Relaxed point defects in AcRbTa2O7 (P4/mmm)

Each is one defect in a periodic cell, named by the atoms that it adds and removes. Nearby atoms may have rearranged, and its site needn't be the most stable one. Unless it was free, the lattice is the bulk crystal's, which may come from another functional.

One Rb vacancy (Ac8O56Rb7Ta16, charge -1), loosely relaxed in r2SCAN:
87
Lattice="7.7952 7.7952 0 -7.7952 7.7952 0 0 0 11.3417" pbc="T T T"
O -1.911 13.674 -0.001
O -1.952 3.898 1.889
O 1.956 3.898 1.885
O -3.893 5.841 1.885
O 3.896 5.841 1.885
O -3.893 9.745 1.886
O 3.896 9.745 1.886
O -1.952 11.688 1.889
O 1.955 11.687 1.885
O 0.002 1.96 1.978
O 0.001 5.841 1.962
O -5.834 7.793 1.982
O -1.95 7.793 1.961
O 1.953 7.793 1.963
O 5.836 7.792 1.98
O 0.001 9.746 1.959
O 0.001 13.625 1.982
Ta -1.954 1.953 2.355
Ta -5.838 5.837 2.355
Ta -1.951 5.84 2.354
Ta 1.954 5.841 2.355
Ta -5.839 9.748 2.355
Ta -1.951 9.745 2.355
Ta 1.953 9.745 2.356
Ta -1.954 13.633 2.354
O -1.976 5.814 4.133
O 1.98 5.813 4.133
O -5.742 9.841 4.124
O -1.974 9.768 4.134
O 1.977 9.769 4.134
O 5.745 9.839 4.125
O -2.05 13.535 4.123
O 2.056 13.532 4.124
Rb 0.002 3.629 5.664
Rb -4.164 7.793 5.668
Rb -0.001 7.791 5.666
Rb 4.161 7.792 5.667
Rb -3.897 11.69 5.668
Rb 3.899 11.689 5.67
Rb 0.005 11.953 5.667
O -2.043 2.047 7.211
O 2.05 2.051 7.211
O -5.738 5.743 7.214
O 5.744 5.747 7.213
O -1.976 5.822 7.203
O 1.983 5.821 7.203
O -1.972 9.776 7.204
O 1.978 9.776 7.204
Ta -1.953 1.954 8.982
Ta -5.838 5.839 8.983
Ta -1.95 5.841 8.982
Ta 1.954 5.843 8.982
Ta -5.838 9.748 8.98
Ta -1.95 9.747 8.982
Ta 1.954 9.746 8.983
Ta -1.954 13.634 8.984
O 0.002 1.96 9.359
O -1.95 3.899 9.447
O 1.954 3.9 9.45
O 0.002 5.844 9.375
O -5.831 7.794 9.354
O -1.951 7.794 9.377
O 1.954 7.794 9.375
O 5.835 7.794 9.358
O 0.002 9.745 9.379
O -1.951 11.688 9.448
O 0.002 13.628 9.356
O -3.892 5.84 9.452
O 3.896 5.84 9.452
O -3.893 9.748 9.451
O 3.897 9.747 9.451
O 1.955 11.688 9.452
Ac -3.89 3.899 11.34
Ac -0.005 3.902 11.339
O -1.912 5.879 11.339
O 1.916 5.875 11.34
Ac -7.791 7.791 11.338
Ac -3.896 7.788 11.339
Ac 0.005 7.793 11.339
Ac 3.893 7.79 11.339
O -5.877 9.71 11.339
O -1.918 9.708 11.339
O 1.921 9.711 11.34
O 5.88 9.707 11.34
Ac -3.89 11.694 11.34
Ac -0.003 11.688 11.339
O 1.914 13.672 11.34

One Ta vacancy (Ac8O56Rb8Ta15, charge -5), loosely relaxed in r2SCAN:
87
Lattice="7.7952 7.7952 0 -7.7952 7.7952 0 0 0 11.3417" pbc="T T T"
O -1.95 5.849 0.024
O 5.847 5.849 0.025
Ac 0.089 0.095 0.156
Ac 0.092 3.805 0.155
Ac 3.806 3.806 0.156
Ac -3.987 7.888 0.156
O -0.145 1.951 1.831
O 1.95 4.043 1.83
O -5.848 7.649 1.827
O -3.752 9.743 1.829
O -1.988 3.907 1.942
O -3.888 5.81 1.943
O -0.009 5.883 1.942
O 3.907 5.885 1.944
O -1.911 7.785 1.945
O 1.948 7.816 1.893
O 5.811 7.785 1.946
O 0.021 9.745 1.895
O 3.876 9.743 1.893
O -1.912 11.702 1.942
O 1.95 11.671 1.895
O -0.009 13.602 1.942
Ta -1.949 5.845 2.335
Ta 5.846 5.845 2.335
Ta 1.949 9.743 2.341
Ta -1.928 1.948 2.357
Ta 1.949 5.825 2.358
Ta -5.846 5.866 2.357
Ta -1.969 9.743 2.357
O -1.948 5.841 4.131
O 1.949 9.739 4.136
O -1.95 13.634 4.131
O 1.948 5.872 4.164
O -1.919 9.74 4.163
O 5.814 9.741 4.163
O 1.948 13.607 4.163
O -5.85 9.737 4.648
Rb 0.131 3.762 5.466
Rb -7.665 7.924 5.473
Rb -4.032 7.925 5.469
Rb -4.033 11.555 5.464
Rb -3.839 3.956 5.699
Rb -0.059 7.736 5.699
Rb 3.956 7.737 5.698
Rb -0.06 11.751 5.699
O -1.947 5.851 7.238
O 1.95 5.884 7.214
O 5.847 5.851 7.239
O 1.951 9.747 7.159
O -1.918 9.75 7.213
O 5.815 9.75 7.213
O 1.949 13.618 7.212
O 1.954 1.958 7.253
Ta -1.945 1.951 9.008
Ta 1.949 1.951 9.04
Ta -1.948 5.849 9.031
Ta 1.949 5.845 9.009
Ta 5.847 5.849 9.032
Ta -5.846 5.852 9.008
Ta -1.952 9.747 9.009
Ta 1.949 9.746 8.957
O -0.017 1.95 9.416
O -1.96 3.899 9.417
O 1.949 3.918 9.412
O -3.898 5.836 9.421
O 0.001 5.861 9.423
O 3.897 5.86 9.422
O -5.845 7.78 9.414
O -1.936 7.798 9.414
O 1.95 7.811 9.368
O 5.833 7.799 9.413
O -3.879 9.746 9.42
O 0.014 9.746 9.37
O 3.884 9.747 9.372
O -1.936 11.694 9.416
O 1.948 11.681 9.364
O 0.001 13.633 9.423
O 1.948 1.952 11.176
O 1.949 5.943 11.299
Ac 0.002 7.799 11.335
Ac 3.898 7.798 11.335
O -1.852 9.744 11.298
O 1.949 9.746 11.295
O 5.752 9.744 11.298
Ac 0.002 11.69 11.335
Ac 3.896 11.692 11.335
O 1.95 13.545 11.298

One Ta vacancy (Ac8O56Rb8Ta15, charge -3), loosely relaxed in r2SCAN:
87
Lattice="7.7952 7.7952 0 -7.7952 7.7952 0 0 0 11.3417" pbc="T T T"
O -1.95 5.847 0.002
O 5.846 5.848 0.002
Ac 0.062 0.062 0.125
Ac 0.061 3.837 0.123
Ac 3.837 3.839 0.123
Ac -3.959 7.855 0.124
O -0.125 1.948 1.803
O 1.949 4.023 1.801
O -5.846 7.669 1.804
O -3.771 9.744 1.798
O -1.977 3.907 1.931
O -3.888 5.817 1.932
O -0.009 5.875 1.928
O 3.907 5.875 1.931
O -1.921 7.785 1.932
O 1.949 7.804 1.905
O 5.818 7.785 1.933
O 0.009 9.743 1.909
O 3.889 9.744 1.903
O -1.92 11.702 1.93
O 1.949 11.683 1.907
O -0.009 13.612 1.929
Ta -1.949 5.845 2.33
Ta 5.846 5.845 2.33
Ta 1.949 9.743 2.329
Ta -1.907 1.948 2.359
Ta 1.949 5.803 2.358
Ta -5.846 5.888 2.359
Ta -1.991 9.743 2.358
O -1.947 5.841 4.128
O 1.951 9.738 4.128
O -1.948 13.634 4.128
O -1.895 1.945 4.163
O 1.947 5.787 4.162
O -5.848 5.899 4.164
O -2.008 9.741 4.163
Rb -0.091 3.985 5.624
Rb 3.986 3.986 5.625
Rb -3.806 7.703 5.629
Rb 7.702 7.703 5.628
Rb 0.015 7.811 5.664
Rb 3.88 7.811 5.663
Rb 0.014 11.676 5.66
Rb 3.881 11.676 5.658
O 1.948 1.948 5.767
O 1.953 9.75 7.144
O 1.952 1.955 7.166
O -1.947 5.856 7.212
O 1.948 5.91 7.194
O 5.85 5.855 7.212
O -1.892 9.748 7.193
O 5.784 9.748 7.193
O 1.948 13.583 7.192
Ta 1.949 9.747 8.941
Ta -1.949 5.85 9.01
Ta 5.847 5.849 9.01
Ta 1.949 5.857 8.993
Ta -1.94 9.746 8.992
Ta 5.838 9.746 8.992
Ta 1.949 13.635 8.991
Ta 1.949 1.951 9.053
O -0.017 1.95 9.326
O 1.949 3.917 9.329
O -5.845 7.78 9.329
O -3.88 9.747 9.333
O -1.957 3.901 9.387
O -3.897 5.837 9.386
O -0.001 5.86 9.39
O 3.899 5.859 9.386
O -1.94 7.797 9.388
O 1.95 7.816 9.36
O 5.837 7.797 9.388
O 0.019 9.745 9.354
O 3.879 9.747 9.361
O -1.938 11.696 9.387
O 1.949 11.676 9.36
O 0 13.634 9.39
O 1.947 1.95 11.032
O 1.951 5.924 11.267
Ac 0.005 7.802 11.335
Ac 3.893 7.799 11.335
O -1.867 9.745 11.267
O 1.946 9.745 11.303
O 5.772 9.745 11.267
Ac 0.006 11.688 11.335
Ac 3.893 11.69 11.335
O 1.951 13.567 11.268

One Ta vacancy (Ac8O56Rb8Ta15, charge -4, atomic moments summing to 0.8 μB), loosely relaxed in r2SCAN:
87
Lattice="7.7952 7.7952 0 -7.7952 7.7952 0 0 0 11.3417" pbc="T T T"
O -1.95 5.848 0.014
O 5.846 5.848 0.014
Ac 0.082 0.094 0.147
Ac 0.084 3.805 0.145
Ac -3.979 7.888 0.147
Ac -3.981 11.601 0.145
O -0.138 1.949 1.837
O 1.949 4.036 1.832
O -5.846 7.655 1.834
O -3.759 9.744 1.835
O -1.982 3.906 1.943
O -3.889 5.812 1.941
O -0.008 5.879 1.94
O 3.906 5.88 1.941
O -1.915 7.785 1.945
O 1.949 7.81 1.9
O 5.813 7.785 1.945
O 0.017 9.744 1.904
O 3.881 9.743 1.902
O -1.916 11.701 1.943
O 1.949 11.676 1.901
O -0.009 13.607 1.94
Ta -1.949 5.845 2.336
Ta 5.846 5.845 2.336
Ta 1.949 9.743 2.341
Ta -1.92 1.948 2.371
Ta 1.949 5.816 2.374
Ta -5.846 5.874 2.375
Ta -1.977 9.743 2.371
O -1.947 5.839 4.133
O 1.95 9.738 4.136
O -1.95 13.633 4.133
O 1.948 5.843 4.177
O -1.947 9.738 4.175
O 5.842 9.738 4.175
O 1.948 13.633 4.178
O 1.946 1.949 4.688
Rb 0.048 0.047 5.576
Rb 0.046 3.847 5.571
Rb -3.948 7.843 5.575
Rb -3.946 11.641 5.569
Rb -3.872 3.922 5.685
Rb -0.027 7.77 5.684
Rb 3.923 7.77 5.684
Rb -0.027 11.717 5.685
O 1.953 1.955 7.201
O -1.947 5.853 7.227
O 1.949 5.89 7.211
O 5.848 5.854 7.227
O 1.951 9.748 7.159
O -1.912 9.75 7.213
O 5.809 9.75 7.213
O 1.949 13.611 7.209
Ta -1.944 1.952 9.011
Ta 1.949 1.951 9.003
Ta -1.949 5.849 9.024
Ta 1.949 5.844 9.008
Ta 5.847 5.85 9.024
Ta -5.846 5.853 9.006
Ta -1.953 9.747 9.011
Ta 1.949 9.746 8.957
O -0.013 1.95 9.374
O -1.96 3.901 9.402
O 1.948 3.914 9.376
O -3.897 5.835 9.403
O 0 5.863 9.405
O 3.898 5.861 9.403
O -5.845 7.783 9.378
O -1.937 7.797 9.401
O 1.95 7.811 9.367
O 5.833 7.797 9.401
O -3.883 9.746 9.378
O 0.015 9.745 9.362
O 3.883 9.747 9.365
O -1.935 11.697 9.401
O 1.948 11.681 9.364
O 0.001 13.632 9.405
O 1.948 1.951 11.132
Ac -3.891 3.898 11.34
O 1.949 5.929 11.286
Ac -0.008 7.798 11.341
Ac 3.906 7.797 11.34
O -1.864 9.745 11.286
O 1.948 9.746 11.297
O 5.765 9.745 11.286
Ac -0.006 11.692 11.34
O 1.949 13.56 11.287

One Ta vacancy (Ac8O56Rb8Ta15, charge -2, atomic moments summing to 0.8 μB), loosely relaxed in r2SCAN:
87
Lattice="7.7952 7.7952 0 -7.7952 7.7952 0 0 0 11.3417" pbc="T T T"
O -1.951 5.847 0.008
O 5.845 5.848 0.008
Ac 0.025 0.024 0.142
Ac 0.024 3.874 0.141
Ac 3.873 3.875 0.14
Ac -3.923 7.818 0.141
O -0.132 1.949 1.782
O 1.949 4.018 1.792
O -5.847 7.673 1.794
O -3.766 9.743 1.778
O -1.976 3.909 1.934
O -3.887 5.82 1.936
O -0.011 5.872 1.933
O 3.908 5.872 1.936
O -1.922 7.783 1.936
O 1.949 7.797 1.9
O 5.82 7.783 1.936
O 0.008 9.743 1.911
O 3.89 9.743 1.906
O -1.922 11.704 1.934
O 1.949 11.689 1.903
O -0.01 13.615 1.933
Ta -1.949 5.845 2.347
Ta 5.846 5.845 2.347
Ta 1.949 9.742 2.329
Ta -1.909 1.948 2.368
Ta 1.949 5.796 2.369
Ta -5.847 5.895 2.371
Ta -1.989 9.743 2.367
O -1.948 5.84 4.143
O 1.951 9.737 4.126
O -1.948 13.635 4.143
O -1.888 1.946 4.17
O 1.947 5.761 4.17
O -5.848 5.927 4.173
O -2.014 9.741 4.169
Rb -0.184 4.05 5.64
Rb -3.714 7.642 5.634
Rb 7.612 7.643 5.634
Rb -3.714 11.846 5.64
O 1.949 1.95 5.749
Rb 0.048 7.841 5.66
Rb 3.849 7.842 5.66
Rb 0.047 11.646 5.656
Rb 3.85 11.645 5.656
O 1.954 1.958 7.074
O 1.952 9.749 7.139
O -1.947 5.857 7.207
O 1.948 5.949 7.181
O 5.85 5.855 7.207
O -1.927 9.748 7.2
O 5.819 9.748 7.199
O 1.948 13.545 7.179
Ta 1.949 9.746 8.933
Ta -1.949 5.849 9.003
Ta 5.847 5.849 9.003
Ta 1.949 5.87 8.976
Ta -1.939 9.746 8.997
Ta 5.837 9.746 8.996
Ta 1.949 13.621 8.975
Ta 1.949 1.95 9.182
O 1.949 3.896 9.22
O -5.844 7.799 9.219
O -0.011 1.95 9.349
O 0.018 9.745 9.34
O 3.88 9.746 9.345
O -1.959 3.902 9.395
O -3.898 5.839 9.384
O 0 5.857 9.387
O 3.898 5.856 9.383
O -1.939 7.795 9.398
O 1.949 7.818 9.364
O 5.835 7.795 9.397
O -3.886 9.747 9.357
O -1.936 11.698 9.396
O 1.948 11.673 9.365
O 0.001 13.636 9.387
O 1.946 1.95 11.069
O 1.951 5.887 11.245
O 1.951 13.602 11.247
Ac 0.018 7.805 11.339
Ac 3.88 7.805 11.339
O -1.851 9.745 11.269
O 1.946 9.745 11.301
O 5.755 9.745 11.269
Ac 0.018 11.684 11.34
Ac 3.88 11.684 11.339

One interstitial O atom (Ac8O57Rb8Ta16, charge -2), loosely relaxed in r2SCAN:
89
Lattice="7.7952 7.7952 0 -7.7952 7.7952 0 0 0 11.3417" pbc="T T T"
Ac -0.002 0.06 0.016
Ac 0.001 3.939 0.046
Ac -0.001 7.791 0.047
Ac 0.001 11.673 0.021
Ac -3.896 3.913 0.071
Ac 3.895 3.914 0.072
Ac -3.895 7.822 0.071
Ac 3.898 7.82 0.074
O -1.695 13.656 0.099
O 1.695 13.661 0.097
O 0 1.988 1.922
O -1.953 3.91 1.949
O 1.955 3.91 1.947
O -3.906 5.865 1.861
O 3.907 5.865 1.863
O -5.634 7.845 1.92
O -1.953 7.821 1.943
O 1.954 7.821 1.948
O 5.635 7.845 1.919
O -0.001 9.743 1.92
O -2.157 11.682 1.92
O 2.156 11.682 1.915
O 0 5.865 1.989
O -3.898 9.765 1.952
O 3.898 9.766 1.952
Ta -2.007 5.866 2.361
Ta 2.007 5.865 2.362
Ta -5.844 9.724 2.363
Ta 5.843 9.724 2.362
Ta -1.954 9.802 2.36
Ta 1.953 9.802 2.36
O 0.001 12.534 2.41
Ta -1.696 13.661 2.374
Ta 1.697 13.66 2.375
O 0.001 14.789 2.381
O -5.749 5.874 4.144
O 5.75 5.875 4.143
O -1.909 1.943 4.154
O 1.905 1.941 4.155
O -2.022 5.869 4.153
O 2.02 5.863 4.154
O -1.911 9.78 4.153
O 1.909 9.784 4.153
Rb 0.002 11.743 5.435
Rb -0.001 15.559 5.442
Rb -3.924 3.944 5.609
Rb 3.926 3.945 5.608
Rb -3.925 7.808 5.613
Rb 3.922 7.808 5.609
Rb 0.004 3.873 5.663
Rb -0.005 7.829 5.659
O -1.953 1.968 7.211
O 1.954 1.975 7.213
O -5.707 5.871 7.213
O -2.063 5.88 7.227
O 2.065 5.87 7.226
O 5.707 5.876 7.21
O -1.948 9.766 7.211
O 1.951 9.772 7.212
Ta -1.954 1.973 8.998
Ta 1.954 1.974 9
Ta -5.845 5.868 8.987
Ta -1.965 5.87 9.013
Ta 1.967 5.868 9.012
Ta 5.845 5.869 8.984
Ta -1.952 9.764 8.998
Ta 1.953 9.765 8.998
O -0.001 13.668 9.246
O 0.001 5.867 9.321
O 0 1.983 9.392
O -1.954 3.922 9.392
O 1.955 3.921 9.399
O -5.834 7.812 9.427
O -1.951 7.817 9.403
O 1.954 7.816 9.396
O 5.833 7.812 9.431
O -3.896 9.766 9.402
O 0 9.754 9.401
O 3.897 9.767 9.403
O -1.957 11.721 9.424
O 1.958 11.721 9.43
O -3.916 5.869 9.544
O 3.917 5.868 9.544
O -1.96 2.007 11.336
O 1.96 2.001 11.337
O -1.87 5.862 11.332
O 1.87 5.87 11.333
O -1.964 9.738 11.337
O 1.962 9.729 11.338

One interstitial O atom (Ac8O57Rb8Ta16, charge -1, atomic moments summing to 0.9 μB), loosely relaxed in r2SCAN:
89
Lattice="7.7952 7.7952 0 -7.7952 7.7952 0 0 0 11.3417" pbc="T T T"
Ac -3.887 3.899 0.047
Ac 0.001 3.926 0.03
Ac 3.886 3.899 0.048
Ac -3.89 7.837 0.048
Ac 0.002 7.806 0.029
Ac 3.887 7.837 0.048
O -1.692 13.659 0.106
O 1.693 13.662 0.105
O -3.898 5.867 1.85
O 0 1.914 1.922
O -1.937 3.908 1.949
O 1.937 3.908 1.947
O 3.898 5.868 1.85
O -5.648 7.835 1.931
O -1.936 7.825 1.944
O 1.936 7.825 1.948
O 5.648 7.835 1.928
O 0 9.818 1.922
O -2.148 11.693 1.932
O 2.147 11.693 1.928
O 0 5.866 1.985
O -3.898 9.764 1.958
O 3.898 9.765 1.958
Ta -1.983 5.866 2.356
Ta 1.983 5.866 2.356
Ta -5.841 9.733 2.362
Ta 5.841 9.733 2.363
Ta -1.955 9.794 2.363
Ta 1.955 9.794 2.362
O 0 12.673 2.44
Ta -1.839 13.661 2.387
Ta 1.839 13.66 2.387
O 0 14.645 2.424
O -2.012 5.867 4.143
O 2.011 5.864 4.143
O -1.903 1.945 4.151
O 1.902 1.947 4.151
O -5.654 5.866 4.15
O 5.654 5.87 4.151
O -1.904 9.776 4.151
O 1.905 9.78 4.151
Rb 0.002 11.722 5.521
Rb -0.002 15.584 5.518
Rb -3.893 3.929 5.638
Rb 3.895 3.929 5.637
Rb -3.896 7.818 5.638
Rb 3.892 7.818 5.638
Rb 0.003 3.892 5.666
Rb -0.003 7.817 5.665
O -1.933 1.962 7.204
O 1.934 1.967 7.204
O -5.724 5.872 7.199
O -2.057 5.877 7.222
O 2.059 5.871 7.223
O 5.725 5.874 7.199
O -1.932 9.775 7.204
O 1.934 9.779 7.204
Ta -1.95 1.971 8.989
Ta 1.951 1.971 8.99
Ta -5.843 5.869 8.972
Ta -1.964 5.869 9.006
Ta 1.965 5.869 9.007
Ta 5.843 5.869 8.972
Ta -1.95 9.767 8.989
Ta 1.951 9.767 8.989
O 0 5.869 9.324
O 0 13.665 9.255
O 0 1.975 9.404
O -1.95 3.919 9.391
O 1.95 3.919 9.395
O -5.835 7.809 9.423
O -1.95 7.819 9.397
O 1.951 7.819 9.392
O 5.835 7.809 9.426
O -3.897 9.767 9.384
O 0 9.764 9.406
O 3.898 9.767 9.384
O -1.958 11.724 9.422
O 1.959 11.724 9.424
O -3.916 5.869 9.536
O 3.917 5.868 9.536
Ac 0.001 0.051 11.322
O -1.971 1.997 11.337
O 1.972 1.993 11.337
O -1.868 5.865 11.332
O 1.868 5.869 11.332
O -1.972 9.744 11.338
O 1.972 9.741 11.337
Ac 0.001 11.684 11.324

One interstitial Rb atom (Ac8O56Rb9Ta16, charge +1), loosely relaxed in r2SCAN:
89
Lattice="7.7952 7.7952 0 -7.7952 7.7952 0 0 0 11.3417" pbc="T T T"
O 0.001 1.939 1.93
O -1.953 3.912 1.869
O 1.955 3.912 1.869
O -3.88 5.844 1.866
O 0.001 5.839 1.94
O 3.882 5.844 1.865
O -5.858 7.793 1.934
O -1.948 7.793 1.938
O 1.95 7.793 1.938
O 5.859 7.793 1.934
O -3.88 9.742 1.868
O 0.001 9.746 1.935
O 3.881 9.743 1.87
O -1.953 11.673 1.868
O 1.954 11.673 1.868
O 0.001 13.647 1.934
Ta -1.941 5.851 2.342
Ta 1.943 5.851 2.341
Ta -1.941 9.734 2.342
Ta 1.942 9.734 2.342
Ta -5.814 9.773 2.277
Ta 5.815 9.773 2.278
Ta -1.98 13.607 2.277
Ta 1.981 13.607 2.277
O -1.964 5.828 4.122
O 1.965 5.829 4.122
O -5.802 9.782 4.066
O -1.96 9.751 4.123
O 1.96 9.751 4.123
O 5.804 9.782 4.067
O -1.994 13.591 4.066
O 1.995 13.59 4.066
Rb 0.001 15.585 4.193
Rb -3.899 3.899 5.64
Rb -0.001 3.938 5.639
Rb 3.897 3.899 5.639
Rb -3.852 7.797 5.64
Rb 0.001 7.79 5.642
Rb 3.855 7.796 5.64
Rb 0 11.645 5.64
Rb 0 0.001 7.089
O -1.987 1.997 7.218
O 1.992 1.994 7.218
O -5.8 5.807 7.218
O -1.963 5.834 7.159
O 1.967 5.835 7.159
O 5.802 5.806 7.217
O -1.962 9.762 7.159
O 1.964 9.762 7.159
Ta -1.94 5.854 8.94
Ta 1.942 5.854 8.94
Ta -1.94 9.736 8.94
Ta 1.942 9.736 8.94
Ta -1.979 1.981 9.006
Ta 1.981 1.981 9.006
Ta -5.814 5.815 9.006
Ta 5.815 5.815 9.005
O 0.001 5.842 9.341
O -1.953 7.795 9.342
O 1.954 7.795 9.342
O 0.001 9.747 9.345
O 0.001 1.937 9.356
O -1.95 3.915 9.414
O 1.952 3.914 9.413
O -3.879 5.842 9.416
O 3.882 5.842 9.416
O -5.856 7.795 9.353
O 5.857 7.795 9.351
O -3.879 9.748 9.413
O 3.882 9.748 9.412
O -1.951 11.676 9.413
O 1.953 11.675 9.413
O 0.001 13.652 9.352
Ac 0.002 3.935 11.315
Ac 3.896 3.896 11.315
O -5.853 5.852 11.313
O -1.91 5.881 11.312
O 1.911 5.883 11.312
Ac -3.859 7.794 11.314
Ac 0 7.791 11.31
Ac 3.863 7.795 11.313
O -5.85 9.736 11.313
O -1.911 9.706 11.311
O 1.914 9.704 11.312
O 5.852 9.736 11.313
Ac 0.003 11.656 11.314
Ac 3.898 11.691 11.315
O -1.94 13.646 11.313
Ac 0 15.588 11.316

One interstitial Ac atom (Ac9O56Rb8Ta16, charge +3), loosely relaxed in r2SCAN:
89
Lattice="7.7952 7.7952 0 -7.7952 7.7952 0 0 0 11.3417" pbc="T T T"
O -5.827 5.826 0.019
O -5.826 9.761 0.019
O 5.826 9.76 0.02
O -1.966 13.621 0.018
O 0.001 1.886 1.889
O -1.947 3.919 1.931
O 1.949 3.918 1.931
O 0.001 5.842 1.94
O -3.874 5.852 1.929
O 3.875 5.852 1.928
O -5.914 7.792 1.893
O -1.941 7.792 1.936
O 1.943 7.793 1.937
O 5.915 7.792 1.893
O -3.874 9.732 1.93
O 0.001 9.742 1.936
O 3.875 9.733 1.932
O -1.947 11.666 1.928
O 1.948 11.666 1.928
O 0 13.7 1.89
Ta -2.001 2 2.198
Ta -5.792 9.795 2.198
Ta -2.001 13.585 2.197
Ta 2.003 13.585 2.197
Ta -1.924 5.868 2.375
Ta 1.926 5.868 2.375
Ta -1.924 9.717 2.374
Ta 1.926 9.717 2.374
Ac 0.001 15.586 3.907
O -6.017 9.569 4.01
O 6.019 9.568 4.01
O -1.775 13.805 4.01
O 1.776 13.805 4.01
O -1.941 5.852 4.152
O 1.945 5.851 4.151
O -1.937 9.729 4.15
O 1.937 9.73 4.151
Rb -3.901 3.903 5.695
Rb 3.899 3.902 5.696
Rb -0.001 4.013 5.674
Rb -3.78 7.8 5.674
Rb 0.001 7.793 5.675
Rb 3.782 7.799 5.673
Rb -0.002 11.575 5.67
Rb 0.001 0.001 7.095
O -1.982 1.99 7.201
O 1.985 1.988 7.201
O -5.806 5.813 7.202
O -1.966 5.832 7.163
O 1.969 5.832 7.162
O 5.808 5.813 7.202
O -1.965 9.765 7.163
O 1.967 9.766 7.162
Ta -1.941 5.853 8.939
Ta 1.943 5.853 8.939
Ta -1.941 9.736 8.939
Ta 1.943 9.737 8.939
Ta -1.979 1.981 8.984
Ta 1.982 1.98 8.985
Ta -5.813 5.814 8.985
Ta 5.815 5.814 8.986
O 0.001 1.936 9.373
O -1.95 3.907 9.411
O 1.952 3.907 9.41
O -3.886 5.842 9.412
O 0.001 5.842 9.355
O 3.888 5.842 9.413
O -5.856 7.794 9.37
O -1.953 7.794 9.355
O 1.955 7.795 9.354
O 5.858 7.795 9.369
O -3.887 9.746 9.411
O 0.001 9.747 9.357
O 3.889 9.747 9.41
O -1.951 11.682 9.41
O 1.952 11.682 9.41
O 0.001 13.653 9.37
Ac -3.896 3.896 11.286
Ac 0.001 3.971 11.299
O -1.928 5.862 11.324
O 1.929 5.863 11.323
Ac -7.795 7.793 11.268
Ac -3.822 7.794 11.298
Ac 0.001 7.793 11.311
Ac 3.824 7.794 11.298
O -1.93 9.724 11.322
O 1.933 9.723 11.323
Ac 0.001 11.617 11.298
Ac -3.897 11.691 11.286

One interstitial Ta atom (Ac8O56Rb8Ta17, charge +5), loosely relaxed in r2SCAN:
89
Lattice="7.7952 7.7952 0 -7.7952 7.7952 0 0 0 11.3417" pbc="T T T"
Ac 0.007 7.792 0.015
O -1.989 5.79 0.067
O 2.009 5.796 0.065
O -1.991 9.795 0.068
O 2.011 9.788 0.064
O 1.955 2.047 0.167
O -1.925 2.056 0.163
O -1.925 13.529 0.163
O 1.954 13.539 0.166
O 0.012 1.355 1.844
O -5.482 7.792 1.801
O 5.511 7.793 1.787
O 0.013 14.23 1.844
O 0.012 6.031 1.944
O 0.012 9.554 1.942
O -2.13 7.792 1.981
O 2.151 7.792 1.984
O -1.616 3.848 2.176
O 1.641 3.849 2.167
O -3.875 5.548 2.162
O 3.899 5.55 2.156
Ta -5.76 5.833 2.188
Ta 5.783 5.832 2.184
Ta -5.759 9.751 2.186
Ta 5.784 9.752 2.182
O -3.876 10.037 2.166
O 3.899 10.032 2.156
O -1.615 11.735 2.176
O 1.643 11.734 2.165
Ta -1.897 5.858 2.443
Ta 1.92 5.857 2.444
Ta -1.896 9.726 2.443
Ta 1.92 9.727 2.443
Ta -7.785 7.792 3.378
O -6.392 6.454 3.924
O 6.407 6.457 3.92
O -6.392 9.13 3.923
O 6.407 9.129 3.92
O -1.862 5.917 4.21
O 1.89 5.909 4.21
O -1.859 9.663 4.209
O 1.891 9.674 4.209
Rb 0.008 3.964 5.574
Rb -3.795 7.794 5.62
Rb 3.822 7.796 5.62
Rb 0.007 11.624 5.574
Rb -3.886 3.896 5.71
Rb 0.015 7.795 5.717
Rb -3.888 11.694 5.709
Rb -7.783 7.794 6.544
O -5.761 5.798 7.124
O 5.783 5.804 7.125
O -5.763 9.791 7.122
O 5.785 9.787 7.124
O -1.958 5.831 7.181
O 1.982 5.823 7.18
O -1.956 9.765 7.181
O 1.979 9.773 7.182
Ta -1.966 1.977 8.889
Ta -5.808 5.815 8.888
Ta -1.932 5.845 8.945
Ta 1.952 5.844 8.944
Ta -1.932 9.743 8.945
Ta 1.952 9.744 8.946
Ta -5.808 9.772 8.886
Ta -1.966 13.61 8.889
O 0.011 1.958 9.326
O 0.011 13.628 9.326
O -1.969 3.886 9.39
O 1.99 3.885 9.396
O 0.011 5.806 9.42
O -3.896 5.87 9.418
O 3.916 5.869 9.418
O -5.853 7.793 9.366
O -1.895 7.793 9.406
O 1.915 7.793 9.401
O 5.873 7.793 9.371
O -3.896 9.717 9.416
O 3.916 9.717 9.417
O 0.01 9.78 9.422
O -1.969 11.701 9.391
O 1.99 11.702 9.399
Ac -7.786 7.793 11.096
Ac -3.884 3.895 11.278
Ac 0.009 3.993 11.325
Ac -3.772 7.794 11.273
Ac 3.794 7.793 11.273
Ac 0.008 11.591 11.326
Ac -3.884 11.689 11.278
